Relaxed structures from a DFT study of the aqueous cleavage of the Si-O bond of Si(OSiH3)2(CH3)-OSiH3 (a cluster model of a low-k organosilicate) by H2O2 (keeping its O-O bond); 3 further explicit waters

They can include metastable forms and fragments. Learned potentials proposed many of the starting structures.

The reactants' complex (1 C, 20 H, 8 O and 4 Si atoms, singlet), relaxed in B3LYP-D4 in a continuum of water:
33
pbc="F F F"
C 2.714 -1.464 -0.708
Si 1.061 -0.793 -0.264
O 1.11 0.84 -0.053
Si 1.898 1.939 0.916
O -0.068 -1.074 -1.39
Si -0.548 -1.38 -2.932
O 0.506 -1.442 1.142
Si 0.993 -2.372 2.424
O -1.263 2.196 2.022
O -2.138 2.965 1.17
O -2.15 -0.297 1.527
O -1.119 2.126 -1.218
O -3.09 0.189 -1.023
H 3.451 -1.237 0.079
H 2.669 -2.557 -0.836
H 3.069 -1.018 -1.651
H 1.326 3.272 0.644
H 1.742 1.565 2.34
H 3.339 1.928 0.565
H 0.565 -2.015 -3.679
H -0.926 -0.112 -3.598
H -1.709 -2.297 -2.893
H 2.262 -1.84 2.973
H -0.077 -2.305 3.443
H 1.19 -3.772 1.979
H -1.598 1.261 1.894
H -3.957 0.62 -1.005
H -1.769 2.788 0.266
H -1.32 -0.793 1.397
H -0.9 2.682 -1.98
H -0.286 1.678 -0.959
H -2.529 -0.191 0.62
H -2.449 0.911 -1.214

The products' complex (1 C, 20 H, 8 O and 4 Si atoms, singlet), relaxed in B3LYP-D4 in a continuum of water:
33
pbc="F F F"
C 1.053 0.234 -2.12
Si 1.225 -0.431 -0.422
O 0.142 -1.596 -0.086
Si -0.195 -2.925 0.83
O 2.717 -1.009 -0.116
Si 3.938 -1.162 0.982
O -2.479 0.53 -0.241
Si -2.97 -0.767 -1.141
O 0.952 0.882 0.6
O 1.008 0.464 1.988
O 0.329 3.504 0.053
O -1.841 2.803 -1.428
O -1.605 0.451 2.336
H 0.045 0.644 -2.277
H 1.22 -0.57 -2.855
H 1.792 1.03 -2.301
H -1.105 -2.547 1.936
H -0.85 -3.932 -0.035
H 1.062 -3.481 1.387
H 3.498 -2.004 2.119
H 5.08 -1.805 0.294
H 4.34 0.175 1.48
H -3.004 -1.931 -0.227
H -2.053 -1.031 -2.276
H -4.334 -0.541 -1.687
H -2.262 1.397 -0.696
H 0.024 0.438 2.208
H 1.065 3.892 -0.445
H 0.63 2.598 0.289
H -1.055 3.141 -0.925
H -2.525 3.482 -1.325
H -1.945 0.465 1.406
H -1.896 -0.401 2.695

An intermediate (1 C, 20 H, 8 O and 4 Si atoms, singlet), relaxed in B3LYP-D4 in a continuum of water:
33
pbc="F F F"
C -0.22 -1.345 -1.925
Si 0.343 -0.116 -0.625
O 1.283 1.271 -0.856
Si 2.905 1.527 -0.708
O 1.786 -1.029 -0.174
Si 2.667 -2.348 -0.521
O -0.27 -0.27 0.962
Si 0.575 -0.829 2.287
O -1.09 2.281 -0.619
O -1.1 0.922 -1.134
O -2.57 2.572 1.658
O -3.613 0.079 -0.958
O -2.797 0.044 1.45
H -0.246 -2.357 -1.49
H -1.204 -1.13 -2.363
H 0.518 -1.362 -2.746
H 3.691 0.664 -1.623
H 3.131 2.943 -1.094
H 3.384 1.34 0.682
H 3.868 -2.367 0.354
H 3.121 -2.351 -1.938
H 1.904 -3.605 -0.288
H 0.889 -2.273 2.198
H 1.801 -0.041 2.538
H -0.358 -0.63 3.425
H -0.126 2.476 -0.66
H -3.257 -0.035 0.53
H -1.949 2.579 0.886
H -2.047 2.865 2.42
H -2.691 0.392 -1.183
H -3.713 -0.782 -1.392
H -1.814 -0.136 1.249
H -2.8 1.053 1.659

A reactant or product on its own (1 C, 10 H, 4 O and 3 Si atoms, singlet), relaxed in B3LYP-D4 in a continuum of water:
18
pbc="F F F"
C 0.002 0.244 2.653
Si 0.125 0.233 0.825
O 1.395 1.284 0.448
O 1.585 1.278 -0.994
O 0.478 -1.235 0.222
Si 1.226 -2.132 -0.942
O -1.23 0.785 0.114
Si -2.091 0.93 -1.286
H -0.225 1.256 3.024
H 0.941 -0.1 3.112
H -0.809 -0.431 2.972
H 1.325 2.187 -1.233
H 2.682 -1.859 -0.931
H 0.981 -3.559 -0.632
H 0.666 -1.805 -2.274
H -3.521 1.068 -0.929
H -1.892 -0.274 -2.127
H -1.639 2.133 -2.024
